Relaxed structures from a DFT study of the etch step (*O)2SiF2 + CF2(g) → (*O)SiF2-CF2-*O (CF2 inserting into the Si-O back bond; once the site has reacted with 1 HF) on α-cristobalite SiO2(101) with 4.9 F per nm²

They can include metastable forms, forms that only their symmetry keeps from distorting, and reference structures, such as a clean host or a free molecule. Many lattices were held, and may come from another functional. Learned potentials proposed many of the starting structures, and made any amorphous part.

A slab (1 C, 11 F, 9 H, 56 O and 32 Si atoms), relaxed in r2SCAN+rVV10 with the first 40 atoms held:
109
Lattice="12.8567 0 0 -2.0524 12.6918 0 0 0 25" pbc="T T F"
H 7.08 2.814 6
H 3.353 5.987 6
H -0.375 9.16 6
H 8.755 12.333 6
H 1.73 0.184 6.474
H 10.859 3.357 6.474
H 7.132 6.53 6.474
H 3.405 9.703 6.474
O 5.86 1.102 7.332
O 2.133 4.275 7.332
O 11.262 7.448 7.332
O 7.535 10.621 7.332
Si 6.589 2.542 7.355
Si 2.862 5.715 7.355
Si -0.866 8.888 7.355
Si 8.264 12.061 7.355
Si 2.254 0.295 7.843
O 9.267 0.518 7.774
Si 11.383 3.467 7.843
O 5.539 3.691 7.774
Si 7.656 6.64 7.843
O 1.812 6.864 7.774
Si 3.929 9.813 7.843
O 10.941 10.037 7.774
O 0 2.816 7.898
O 9.129 5.989 7.898
O 5.402 9.162 7.898
O 1.675 12.335 7.898
Si 5.232 0.017 8.345
O 2.383 1.84 8.29
Si 1.505 3.19 8.345
O 11.512 5.013 8.29
Si 10.634 6.363 8.345
O 7.785 8.186 8.29
Si 6.907 9.536 8.345
O 4.058 11.358 8.29
O 7.806 2.577 8.414
O 4.078 5.75 8.414
O 0.351 8.923 8.414
O 9.481 12.096 8.414
Si 9.1 1.717 8.846
Si 5.378 4.892 8.847
Si 1.65 8.067 8.844
Si 10.78 11.24 8.842
O 10.406 2.672 8.867
O 6.683 5.844 8.866
O 2.956 9.017 8.866
O -0.773 12.194 8.866
O 5.268 0.648 9.827
O 1.526 3.805 9.839
O 10.657 6.992 9.835
O 6.962 10.177 9.823
O 8.885 1.12 10.33
O 5.173 4.307 10.336
O 1.44 7.489 10.334
O 10.586 10.649 10.329
Si 4.771 0.446 11.347
O 0.111 2.143 11.299
Si 0.923 3.543 11.312
O 9.316 5.333 11.346
Si 10.096 6.75 11.327
O 5.813 8.301 11.25
Si 6.376 9.827 11.282
O 2.08 11.656 11.481
O 3.585 1.52 11.646
O 5.17 10.855 11.574
O -0.092 4.737 11.691
O 9.071 7.928 11.726
Si 9.455 1.304 11.823
Si 5.751 4.405 11.844
O 3.549 6.997 11.845
Si 2.067 7.638 11.817
Si -1.658 10.844 11.812
O 7.233 3.764 11.912
O -0.162 10.24 11.873
O 10.902 0.596 11.962
O 9.657 2.868 12.195
O -1.561 12.403 12.22
Si 12.418 1.017 12.311
Si 8.736 4.183 12.31
O 5.892 5.936 12.337
Si 5.07 7.309 12.275
O 2.197 9.181 12.273
O 5.971 0.746 12.352
O 2.111 3.536 12.405
O 11.32 6.788 12.382
O 7.57 9.97 12.373
Si 1.343 10.543 12.37
H 4.681 10.746 12.399
Si 3.434 2.682 12.755
O 4.732 3.629 12.812
Si -0.231 5.927 12.771
O 1.09 6.844 12.824
Si 8.894 9.141 12.777
O 10.21 10.07 12.825
O 8.455 0.611 12.885
Si 6.99 0.487 13.612
F 5.077 8 13.696
F 12.476 1.586 13.781
F 8.781 4.706 13.795
F 1.305 11.024 13.869
F 4.405 11.715 14.026
F 3.249 2.042 14.178
F -0.438 5.321 14.204
F 8.687 8.57 14.227
F 6.577 1.706 14.541
C 8.487 0.077 15.15
F 7.058 11.652 15.27
F 9.16 0.98 15.766

A slab (1 C, 11 F, 9 H, 56 O and 32 Si atoms), relaxed in r2SCAN+rVV10 with the first 40 atoms held:
109
Lattice="12.8567 0 0 -2.0524 12.6918 0 0 0 25" pbc="T T F"
H 7.08 2.814 6
H 3.353 5.987 6
H -0.375 9.16 6
H 8.755 12.333 6
H 1.73 0.184 6.474
H 10.859 3.357 6.474
H 7.132 6.53 6.474
H 3.405 9.703 6.474
O 5.86 1.102 7.332
O 2.133 4.275 7.332
O 11.262 7.448 7.332
O 7.535 10.621 7.332
Si 6.589 2.542 7.355
Si 2.862 5.715 7.355
Si -0.866 8.888 7.355
Si 8.264 12.061 7.355
Si 2.254 0.295 7.843
O 9.267 0.518 7.774
Si 11.383 3.467 7.843
O 5.539 3.691 7.774
Si 7.656 6.64 7.843
O 1.812 6.864 7.774
Si 3.929 9.813 7.843
O 10.941 10.037 7.774
O 0 2.816 7.898
O 9.129 5.989 7.898
O 5.402 9.162 7.898
O 1.675 12.335 7.898
Si 5.232 0.017 8.345
O 2.383 1.84 8.29
Si 1.505 3.19 8.345
O 11.512 5.013 8.29
Si 10.634 6.363 8.345
O 7.785 8.186 8.29
Si 6.907 9.536 8.345
O 4.058 11.358 8.29
O 7.806 2.577 8.414
O 4.078 5.75 8.414
O 0.351 8.923 8.414
O 9.481 12.096 8.414
Si 9.103 1.717 8.846
Si 5.377 4.892 8.848
Si 1.65 8.066 8.842
Si 10.778 11.238 8.844
O 10.408 2.673 8.867
O 6.684 5.841 8.866
O 2.955 9.018 8.867
O -0.774 12.193 8.867
O 1.528 3.848 9.819
O 10.666 7.001 9.831
O 6.937 10.16 9.832
O 5.263 0.618 9.856
O 8.903 1.124 10.333
O 5.172 4.299 10.336
O 1.439 7.479 10.33
O 10.573 10.639 10.327
O 5.824 8.205 11.208
O 1.791 11.601 11.245
Si 4.563 0.355 11.282
O 0.291 2.133 11.337
Si 0.983 3.59 11.311
O 9.343 5.318 11.317
Si 10.1 6.747 11.321
Si 6.333 9.755 11.272
O 3.475 1.521 11.571
O 5.077 10.723 11.575
O -0.083 4.727 11.717
O 9.066 7.917 11.72
O 11.033 0.635 11.809
Si 9.568 1.307 11.788
Si 5.781 4.353 11.835
Si 2.06 7.633 11.814
Si -1.711 10.798 11.829
O 7.277 3.752 11.862
O 3.536 6.988 11.857
O -0.268 10.074 11.946
O 9.712 2.865 12.182
O 2.181 9.191 12.242
O -1.493 12.353 12.217
Si 12.525 0.998 12.291
Si 8.774 4.17 12.292
Si 5.068 7.262 12.272
Si 1.244 10.497 12.286
O 2.217 3.677 12.353
O 5.846 5.866 12.388
O 11.316 6.782 12.384
O 7.494 9.899 12.39
H 4.606 10.526 12.395
O 5.623 0.433 12.506
Si 3.43 2.679 12.705
O 8.624 0.474 12.816
O 4.831 3.464 12.787
Si -0.236 5.929 12.787
O 1.079 6.857 12.828
Si 8.837 9.107 12.791
O 10.105 10.099 12.834
F 5.096 7.998 13.668
F 1.327 11.135 13.728
F 12.514 1.535 13.769
F 8.802 4.725 13.762
Si 6.221 0.057 13.941
C 8.01 0.682 14.005
F 3.155 2.025 14.104
F 4.167 11.174 14.127
F -0.438 5.333 14.223
F 8.664 8.497 14.226
F 8.009 2.025 14.321
F 8.725 0.072 14.991
F 5.411 0.681 15.124

A slab (1 C, 11 F, 9 H, 56 O and 32 Si atoms), relaxed in r2SCAN+rVV10 with the first 40 atoms held:
109
Lattice="12.8567 0 0 -2.0524 12.6918 0 0 0 25" pbc="T T F"
H 7.08 2.814 6
H 3.353 5.987 6
H -0.375 9.16 6
H 8.755 12.333 6
H 1.73 0.184 6.474
H 10.859 3.357 6.474
H 7.132 6.53 6.474
H 3.405 9.703 6.474
O 5.86 1.102 7.332
O 2.133 4.275 7.332
O 11.262 7.448 7.332
O 7.535 10.621 7.332
Si 6.589 2.542 7.355
Si 2.862 5.715 7.355
Si -0.866 8.888 7.355
Si 8.264 12.061 7.355
Si 2.254 0.295 7.843
O 9.267 0.518 7.774
Si 11.383 3.467 7.843
O 5.539 3.691 7.774
Si 7.656 6.64 7.843
O 1.812 6.864 7.774
Si 3.929 9.813 7.843
O 10.941 10.037 7.774
O 0 2.816 7.898
O 9.129 5.989 7.898
O 5.402 9.162 7.898
O 1.675 12.335 7.898
Si 5.232 0.017 8.345
O 2.383 1.84 8.29
Si 1.505 3.19 8.345
O 11.512 5.013 8.29
Si 10.634 6.363 8.345
O 7.785 8.186 8.29
Si 6.907 9.536 8.345
O 4.058 11.358 8.29
O 7.806 2.577 8.414
O 4.078 5.75 8.414
O 0.351 8.923 8.414
O 9.481 12.096 8.414
Si 9.101 1.717 8.846
Si 5.379 4.892 8.847
Si 1.651 8.067 8.843
Si 10.78 11.239 8.845
O 10.408 2.672 8.867
O 6.683 5.844 8.867
O 2.955 9.019 8.868
O -0.772 12.193 8.868
O 5.274 0.645 9.834
O 1.531 3.809 9.838
O 10.659 6.995 9.835
O 6.924 10.175 9.829
O 8.881 1.122 10.327
O 5.182 4.298 10.336
O 1.446 7.48 10.332
O 10.586 10.646 10.331
O 5.848 8.243 11.24
Si 4.723 0.382 11.322
O 0.226 2.079 11.312
Si 0.966 3.515 11.321
O 9.354 5.286 11.312
Si 10.113 6.715 11.328
Si 6.391 9.777 11.298
O 2.044 11.59 11.385
O 3.564 1.461 11.665
O -0.082 4.668 11.734
O 5.165 10.762 11.686
Si 9.511 1.279 11.804
Si 5.782 4.365 11.837
O 3.567 6.964 11.826
Si 2.083 7.6 11.813
O 9.067 7.857 11.768
Si -1.649 10.791 11.818
O 10.966 0.59 11.852
O 7.268 3.73 11.885
O -0.158 10.169 11.856
O 9.699 2.84 12.196
Si 12.463 0.968 12.303
Si 8.773 4.15 12.292
Si 5.087 7.268 12.269
O 2.212 9.141 12.286
Si 1.344 10.495 12.332
O -1.533 12.339 12.264
O 5.9 0.61 12.394
O 2.178 3.553 12.389
O 5.893 5.886 12.365
O 11.344 6.745 12.373
O 7.6 9.921 12.362
H 4.769 10.585 12.548
Si 3.458 2.649 12.758
O 4.8 3.531 12.799
Si -0.215 5.885 12.786
O 1.114 6.793 12.815
Si 8.909 9.092 12.8
O 10.249 9.979 12.819
O 8.533 0.56 12.857
Si 7.064 0.493 13.478
F 5.082 7.979 13.679
F 12.474 1.563 13.765
F 8.802 4.702 13.766
F 1.342 11.049 13.806
F 3.256 2.029 14.186
F -0.425 5.316 14.233
F 8.693 8.548 14.258
F 4.851 11.82 14.256
F 6.894 1.652 14.522
C 8.832 12.019 15.012
F 7.824 12.573 15.632
F 9.727 11.824 15.935

A slab (1 C, 11 F, 9 H, 56 O and 32 Si atoms), relaxed in r2SCAN+rVV10 with the first 40 atoms held:
109
Lattice="12.8567 0 0 -2.0524 12.6918 0 0 0 25" pbc="T T F"
H 7.08 2.814 6
H 3.353 5.987 6
H -0.375 9.16 6
H 8.755 12.333 6
H 1.73 0.184 6.474
H 10.859 3.357 6.474
H 7.132 6.53 6.474
H 3.405 9.703 6.474
O 5.86 1.102 7.332
O 2.133 4.275 7.332
O 11.262 7.448 7.332
O 7.535 10.621 7.332
Si 6.589 2.542 7.355
Si 2.862 5.715 7.355
Si -0.866 8.888 7.355
Si 8.264 12.061 7.355
Si 2.254 0.295 7.843
O 9.267 0.518 7.774
Si 11.383 3.467 7.843
O 5.539 3.691 7.774
Si 7.656 6.64 7.843
O 1.812 6.864 7.774
Si 3.929 9.813 7.843
O 10.941 10.037 7.774
O 0 2.816 7.898
O 9.129 5.989 7.898
O 5.402 9.162 7.898
O 1.675 12.335 7.898
Si 5.232 0.017 8.345
O 2.383 1.84 8.29
Si 1.505 3.19 8.345
O 11.512 5.013 8.29
Si 10.634 6.363 8.345
O 7.785 8.186 8.29
Si 6.907 9.536 8.345
O 4.058 11.358 8.29
O 7.806 2.577 8.414
O 4.078 5.75 8.414
O 0.351 8.923 8.414
O 9.481 12.096 8.414
Si 9.104 1.718 8.846
Si 5.378 4.892 8.847
Si 1.65 8.067 8.843
Si 10.78 11.239 8.845
O 10.408 2.674 8.865
O 6.683 5.845 8.867
O 2.956 9.018 8.868
O -0.772 12.193 8.868
O 5.267 0.642 9.836
O 1.529 3.813 9.836
O 10.661 6.99 9.836
O 6.92 10.175 9.83
O 8.902 1.121 10.327
O 5.179 4.301 10.336
O 1.441 7.48 10.331
O 10.586 10.645 10.331
O 5.822 8.257 11.239
Si 4.689 0.401 11.318
O 0.168 2.124 11.307
Si 0.94 3.544 11.313
O 9.312 5.326 11.334
Si 10.097 6.74 11.327
Si 6.365 9.792 11.295
O 1.988 11.619 11.386
O 3.539 1.499 11.632
O -0.093 4.716 11.705
O 9.074 7.917 11.73
O 5.14 10.783 11.666
Si 9.491 1.302 11.819
Si 5.763 4.378 11.843
O 3.548 6.975 11.843
Si 2.067 7.619 11.815
Si -1.671 10.819 11.823
O 10.94 0.599 11.933
O 7.247 3.739 11.908
O -0.191 10.175 11.903
O 9.686 2.869 12.182
O -1.537 12.377 12.228
Si 12.453 1 12.308
Si 8.752 4.172 12.306
Si 5.069 7.282 12.275
O 2.197 9.165 12.268
Si 1.321 10.511 12.343
O 5.846 0.627 12.409
O 2.141 3.567 12.394
O 5.879 5.902 12.361
O 11.318 6.768 12.385
O 7.56 9.937 12.377
H 4.778 10.652 12.552
Si 3.429 2.667 12.746
O 8.474 0.597 12.837
O 4.765 3.557 12.799
Si -0.234 5.912 12.782
O 1.088 6.829 12.822
Si 8.884 9.12 12.792
O 10.189 10.062 12.835
Si 7.021 0.524 13.487
F 5.074 7.991 13.686
F 12.515 1.57 13.779
F 8.79 4.707 13.784
F 1.35 11.056 13.82
F 3.232 2.023 14.164
F -0.439 5.314 14.217
F 8.686 8.534 14.235
F 4.824 11.837 14.245
F 6.84 1.674 14.535
F 8.955 11.945 14.987
C 10.4 0.311 15.475
F 11.056 0.595 16.558

A slab (1 C, 11 F, 9 H, 56 O and 32 Si atoms), relaxed in r2SCAN+rVV10 with the first 40 atoms held:
109
Lattice="12.8567 0 0 -2.0524 12.6918 0 0 0 25" pbc="T T F"
H 7.08 2.814 6
H 3.353 5.987 6
H -0.375 9.16 6
H 8.755 12.333 6
H 1.73 0.184 6.474
H 10.859 3.357 6.474
H 7.132 6.53 6.474
H 3.405 9.703 6.474
O 5.86 1.102 7.332
O 2.133 4.275 7.332
O 11.262 7.448 7.332
O 7.535 10.621 7.332
Si 6.589 2.542 7.355
Si 2.862 5.715 7.355
Si -0.866 8.888 7.355
Si 8.264 12.061 7.355
Si 2.254 0.295 7.843
O 9.267 0.518 7.774
Si 11.383 3.467 7.843
O 5.539 3.691 7.774
Si 7.656 6.64 7.843
O 1.812 6.864 7.774
Si 3.929 9.813 7.843
O 10.941 10.037 7.774
O 0 2.816 7.898
O 9.129 5.989 7.898
O 5.402 9.162 7.898
O 1.675 12.335 7.898
Si 5.232 0.017 8.345
O 2.383 1.84 8.29
Si 1.505 3.19 8.345
O 11.512 5.013 8.29
Si 10.634 6.363 8.345
O 7.785 8.186 8.29
Si 6.907 9.536 8.345
O 4.058 11.358 8.29
O 7.806 2.577 8.414
O 4.078 5.75 8.414
O 0.351 8.923 8.414
O 9.481 12.096 8.414
Si 9.103 1.717 8.848
Si 5.378 4.892 8.847
Si 1.65 8.067 8.844
Si 10.78 11.239 8.845
O 10.407 2.674 8.866
O 6.683 5.844 8.867
O 2.955 9.018 8.868
O -0.772 12.193 8.868
O 5.259 0.646 9.832
O 1.532 3.821 9.833
O 10.661 6.986 9.836
O 6.93 10.175 9.828
O 8.904 1.122 10.335
O 5.177 4.304 10.337
O 1.438 7.487 10.333
O 10.585 10.649 10.333
O 5.808 8.272 11.24
Si 4.686 0.422 11.318
O 0.138 2.137 11.269
Si 0.922 3.552 11.301
O 9.284 5.348 11.342
Si 10.087 6.752 11.325
Si 6.358 9.803 11.289
O 1.996 11.636 11.416
O 3.528 1.515 11.625
O 5.138 10.807 11.633
O -0.106 4.732 11.686
O 9.078 7.948 11.708
Si 9.479 1.317 11.83
Si 5.746 4.391 11.849
Si 2.055 7.63 11.821
Si -1.678 10.841 11.826
O 7.229 3.749 11.928
O 3.537 6.989 11.856
O -0.199 10.198 11.918
O 10.928 0.619 11.977
O 9.667 2.886 12.182
O -1.545 12.402 12.217
Si 12.451 1.029 12.306
Si 8.733 4.189 12.314
Si 5.06 7.297 12.28
O 2.183 9.175 12.275
O 5.857 0.688 12.385
O 2.108 3.561 12.399
O 5.87 5.916 12.36
O 11.302 6.774 12.39
O 7.547 9.948 12.381
Si 1.315 10.526 12.361
H 4.745 10.678 12.506
Si 3.409 2.677 12.746
O 4.735 3.583 12.801
Si -0.246 5.916 12.775
O 1.073 6.838 12.822
Si 8.879 9.135 12.785
O 10.171 10.095 12.84
O 8.47 0.616 12.87
Si 6.997 0.523 13.493
F 5.073 8.007 13.69
F 12.563 1.631 13.756
F 8.782 4.716 13.795
F 1.34 11.059 13.842
F 3.223 2.024 14.161
F -0.445 5.304 14.205
F 8.687 8.522 14.217
F 4.739 11.8 14.167
F 6.803 1.635 14.576
F 10.624 0.278 15.286
F 7.692 11.099 15.283
C 7.42 12.369 15.424

A slab (1 C, 11 F, 9 H, 56 O and 32 Si atoms), relaxed in r2SCAN+rVV10 with the first 40 atoms held:
109
Lattice="12.8567 0 0 -2.0524 12.6918 0 0 0 25" pbc="T T F"
H 7.08 2.814 6
H 3.353 5.987 6
H -0.375 9.16 6
H 8.755 12.333 6
H 1.73 0.184 6.474
H 10.859 3.357 6.474
H 7.132 6.53 6.474
H 3.405 9.703 6.474
O 5.86 1.102 7.332
O 2.133 4.275 7.332
O 11.262 7.448 7.332
O 7.535 10.621 7.332
Si 6.589 2.542 7.355
Si 2.862 5.715 7.355
Si -0.866 8.888 7.355
Si 8.264 12.061 7.355
Si 2.254 0.295 7.843
O 9.267 0.518 7.774
Si 11.383 3.467 7.843
O 5.539 3.691 7.774
Si 7.656 6.64 7.843
O 1.812 6.864 7.774
Si 3.929 9.813 7.843
O 10.941 10.037 7.774
O 0 2.816 7.898
O 9.129 5.989 7.898
O 5.402 9.162 7.898
O 1.675 12.335 7.898
Si 5.232 0.017 8.345
O 2.383 1.84 8.29
Si 1.505 3.19 8.345
O 11.512 5.013 8.29
Si 10.634 6.363 8.345
O 7.785 8.186 8.29
Si 6.907 9.536 8.345
O 4.058 11.358 8.29
O 7.806 2.577 8.414
O 4.078 5.75 8.414
O 0.351 8.923 8.414
O 9.481 12.096 8.414
Si 9.103 1.718 8.844
Si 5.378 4.892 8.848
Si 1.65 8.067 8.844
Si 10.78 11.239 8.845
O 10.408 2.674 8.866
O 6.683 5.844 8.867
O 2.955 9.018 8.868
O -0.772 12.193 8.868
O 5.268 0.643 9.835
O 1.529 3.812 9.837
O 10.661 6.99 9.836
O 6.924 10.175 9.829
O 8.893 1.118 10.323
O 5.181 4.302 10.338
O 1.441 7.483 10.333
O 10.587 10.647 10.333
O 5.827 8.258 11.24
Si 4.7 0.404 11.321
O 0.169 2.126 11.311
Si 0.942 3.544 11.315
O 9.313 5.331 11.341
Si 10.1 6.744 11.328
Si 6.369 9.793 11.294
O 1.999 11.621 11.395
O 3.547 1.499 11.638
O -0.091 4.718 11.705
O 9.078 7.922 11.73
O 5.143 10.785 11.661
Si 9.491 1.301 11.808
Si 5.766 4.381 11.845
O 3.551 6.98 11.842
Si 2.069 7.621 11.817
Si -1.668 10.823 11.824
O 10.939 0.597 11.917
O 7.25 3.742 11.911
O -0.188 10.182 11.903
O 9.689 2.867 12.171
O -1.538 12.381 12.232
Si 12.448 1.001 12.308
Si 8.756 4.171 12.306
Si 5.072 7.285 12.275
O 2.196 9.165 12.273
Si 1.324 10.515 12.347
O 5.865 0.637 12.403
O 2.143 3.566 12.396
O 5.882 5.904 12.362
O 11.323 6.772 12.385
O 7.563 9.94 12.377
H 4.784 10.662 12.55
Si 3.433 2.669 12.75
O 8.488 0.603 12.847
O 4.768 3.562 12.803
Si -0.231 5.913 12.781
O 1.093 6.827 12.824
Si 8.887 9.124 12.792
O 10.192 10.066 12.837
Si 7.03 0.515 13.492
F 5.077 7.993 13.686
F 12.481 1.566 13.78
F 8.801 4.689 13.791
F 1.346 11.057 13.825
F 3.235 2.028 14.169
F -0.438 5.313 14.216
F 8.687 8.537 14.234
F 4.813 11.819 14.226
F 6.845 1.658 14.547
F 8.694 11.867 14.83
C 7.908 12.668 15.513
F 10.73 0.495 16.421

A slab (1 C, 11 F, 9 H, 56 O and 32 Si atoms), relaxed in r2SCAN+rVV10 with the first 40 atoms held:
109
Lattice="12.8567 0 0 -2.0524 12.6918 0 0 0 25" pbc="T T F"
H 7.08 2.814 6
H 3.353 5.987 6
H -0.375 9.16 6
H 8.755 12.333 6
H 1.73 0.184 6.474
H 10.859 3.357 6.474
H 7.132 6.53 6.474
H 3.405 9.703 6.474
O 5.86 1.102 7.332
O 2.133 4.275 7.332
O 11.262 7.448 7.332
O 7.535 10.621 7.332
Si 6.589 2.542 7.355
Si 2.862 5.715 7.355
Si -0.866 8.888 7.355
Si 8.264 12.061 7.355
Si 2.254 0.295 7.843
O 9.267 0.518 7.774
Si 11.383 3.467 7.843
O 5.539 3.691 7.774
Si 7.656 6.64 7.843
O 1.812 6.864 7.774
Si 3.929 9.813 7.843
O 10.941 10.037 7.774
O 0 2.816 7.898
O 9.129 5.989 7.898
O 5.402 9.162 7.898
O 1.675 12.335 7.898
Si 5.232 0.017 8.345
O 2.383 1.84 8.29
Si 1.505 3.19 8.345
O 11.512 5.013 8.29
Si 10.634 6.363 8.345
O 7.785 8.186 8.29
Si 6.907 9.536 8.345
O 4.058 11.358 8.29
O 7.806 2.577 8.414
O 4.078 5.75 8.414
O 0.351 8.923 8.414
O 9.481 12.096 8.414
Si 9.107 1.721 8.838
Si 5.376 4.893 8.845
Si 1.65 8.065 8.845
Si 10.778 11.238 8.845
O 10.409 2.676 8.869
O 6.683 5.843 8.867
O 2.953 9.019 8.865
O -0.775 12.194 8.865
O 1.52 3.848 9.818
O 10.649 7.003 9.831
O 6.98 10.138 9.834
O 5.266 0.603 9.867
O 8.916 1.122 10.326
O 5.163 4.296 10.328
O 1.441 7.471 10.329
O 10.568 10.65 10.33
Si 4.536 0.389 11.295
O 0.211 2.18 11.33
Si 0.934 3.624 11.302
O 9.251 5.38 11.321
Si 10.04 6.793 11.311
O 5.577 8.437 11.288
Si 6.284 9.893 11.276
O 1.697 11.671 11.253
O 5.13 10.997 11.502
H 5.425 11.917 11.489
O 3.514 1.618 11.559
O -0.118 4.79 11.669
O 9.028 7.995 11.672
Si 9.535 1.363 11.798
Si 5.741 4.449 11.831
Si 2.005 7.665 11.834
Si -1.742 10.835 11.84
O 10.983 0.679 11.916
O 7.217 3.801 11.925
O 3.464 6.993 11.964
O -0.308 10.109 11.993
O 9.66 2.923 12.169
O 2.137 9.232 12.206
O -1.528 12.398 12.2
Si 12.5 1.044 12.317
Si 8.72 4.228 12.311
O 5.857 5.999 12.26
Si 4.99 7.354 12.325
Si 1.212 10.54 12.298
O 2.144 3.698 12.37
O 11.234 6.801 12.398
O 7.445 9.967 12.4
O 5.586 0.413 12.531
O 8.481 0.536 12.729
Si 3.408 2.76 12.708
O 4.754 3.635 12.812
Si -0.301 5.961 12.771
O 0.984 6.925 12.834
Si 8.788 9.161 12.771
O 10.05 10.16 12.838
F 1.32 11.163 13.745
F 12.56 1.585 13.792
F 8.796 4.764 13.785
F 5.086 7.942 13.78
Si 6.167 0.003 13.973
C 7.956 0.66 13.987
F 3.164 2.071 14.096
F -0.492 5.315 14.186
F 8.617 8.51 14.187
F 4.115 11.146 14.215
F 7.963 1.986 14.354
F 8.763 0.025 14.874
F 5.378 0.693 15.134

A slab (1 C, 11 F, 9 H, 56 O and 32 Si atoms), relaxed in r2SCAN+rVV10 with the first 40 atoms held:
109
Lattice="12.8567 0 0 -2.0524 12.6918 0 0 0 25" pbc="T T F"
H 7.08 2.814 6
H 3.353 5.987 6
H -0.375 9.16 6
H 8.755 12.333 6
H 1.73 0.184 6.474
H 10.859 3.357 6.474
H 7.132 6.53 6.474
H 3.405 9.703 6.474
O 5.86 1.102 7.332
O 2.133 4.275 7.332
O 11.262 7.448 7.332
O 7.535 10.621 7.332
Si 6.589 2.542 7.355
Si 2.862 5.715 7.355
Si -0.866 8.888 7.355
Si 8.264 12.061 7.355
Si 2.254 0.295 7.843
O 9.267 0.518 7.774
Si 11.383 3.467 7.843
O 5.539 3.691 7.774
Si 7.656 6.64 7.843
O 1.812 6.864 7.774
Si 3.929 9.813 7.843
O 10.941 10.037 7.774
O 0 2.816 7.898
O 9.129 5.989 7.898
O 5.402 9.162 7.898
O 1.675 12.335 7.898
Si 5.232 0.017 8.345
O 2.383 1.84 8.29
Si 1.505 3.19 8.345
O 11.512 5.013 8.29
Si 10.634 6.363 8.345
O 7.785 8.186 8.29
Si 6.907 9.536 8.345
O 4.058 11.358 8.29
O 7.806 2.577 8.414
O 4.078 5.75 8.414
O 0.351 8.923 8.414
O 9.481 12.096 8.414
Si 9.103 1.717 8.846
Si 5.378 4.892 8.848
Si 1.65 8.067 8.842
Si 10.778 11.238 8.844
O 10.408 2.673 8.867
O 6.684 5.841 8.866
O 2.956 9.018 8.867
O -0.774 12.193 8.867
O 1.529 3.851 9.818
O 10.665 7 9.831
O 6.935 10.16 9.832
O 5.263 0.618 9.856
O 8.903 1.122 10.332
O 5.172 4.299 10.336
O 1.438 7.481 10.33
O 10.575 10.639 10.327
O 5.827 8.204 11.209
Si 4.567 0.357 11.284
O 0.288 2.137 11.333
Si 0.982 3.593 11.31
O 9.337 5.326 11.323
Si 10.1 6.752 11.322
Si 6.331 9.755 11.272
O 1.795 11.603 11.251
O 3.477 1.521 11.571
O 5.072 10.72 11.573
O -0.083 4.732 11.717
O 9.071 7.927 11.72
O 11.033 0.637 11.809
Si 9.569 1.309 11.787
Si 5.779 4.353 11.836
Si 2.059 7.635 11.815
Si -1.711 10.803 11.83
O 7.275 3.752 11.866
O 3.536 6.99 11.856
O -0.268 10.079 11.951
O 9.712 2.868 12.176
O 2.181 9.193 12.244
O -1.49 12.359 12.211
Si 12.525 1.002 12.288
Si 8.772 4.171 12.294
Si 5.067 7.263 12.272
Si 1.245 10.5 12.292
O 2.216 3.678 12.352
O 5.844 5.866 12.389
O 11.316 6.785 12.385
O 7.491 9.904 12.39
H 4.607 10.531 12.398
O 5.63 0.44 12.505
Si 3.428 2.679 12.705
O 8.626 0.476 12.815
O 4.828 3.466 12.788
Si -0.236 5.933 12.789
O 1.079 6.86 12.83
Si 8.836 9.115 12.791
O 10.101 10.111 12.837
F 5.095 7.999 13.668
F 1.329 11.136 13.734
F 12.517 1.54 13.766
F 8.803 4.72 13.766
Si 6.225 0.066 13.941
C 8.017 0.684 14.006
F 3.153 2.024 14.103
F 4.171 11.183 14.128
F -0.441 5.337 14.225
F 8.661 8.505 14.226
F 8.021 2.026 14.324
F 8.734 0.072 14.989
F 5.415 0.692 15.123
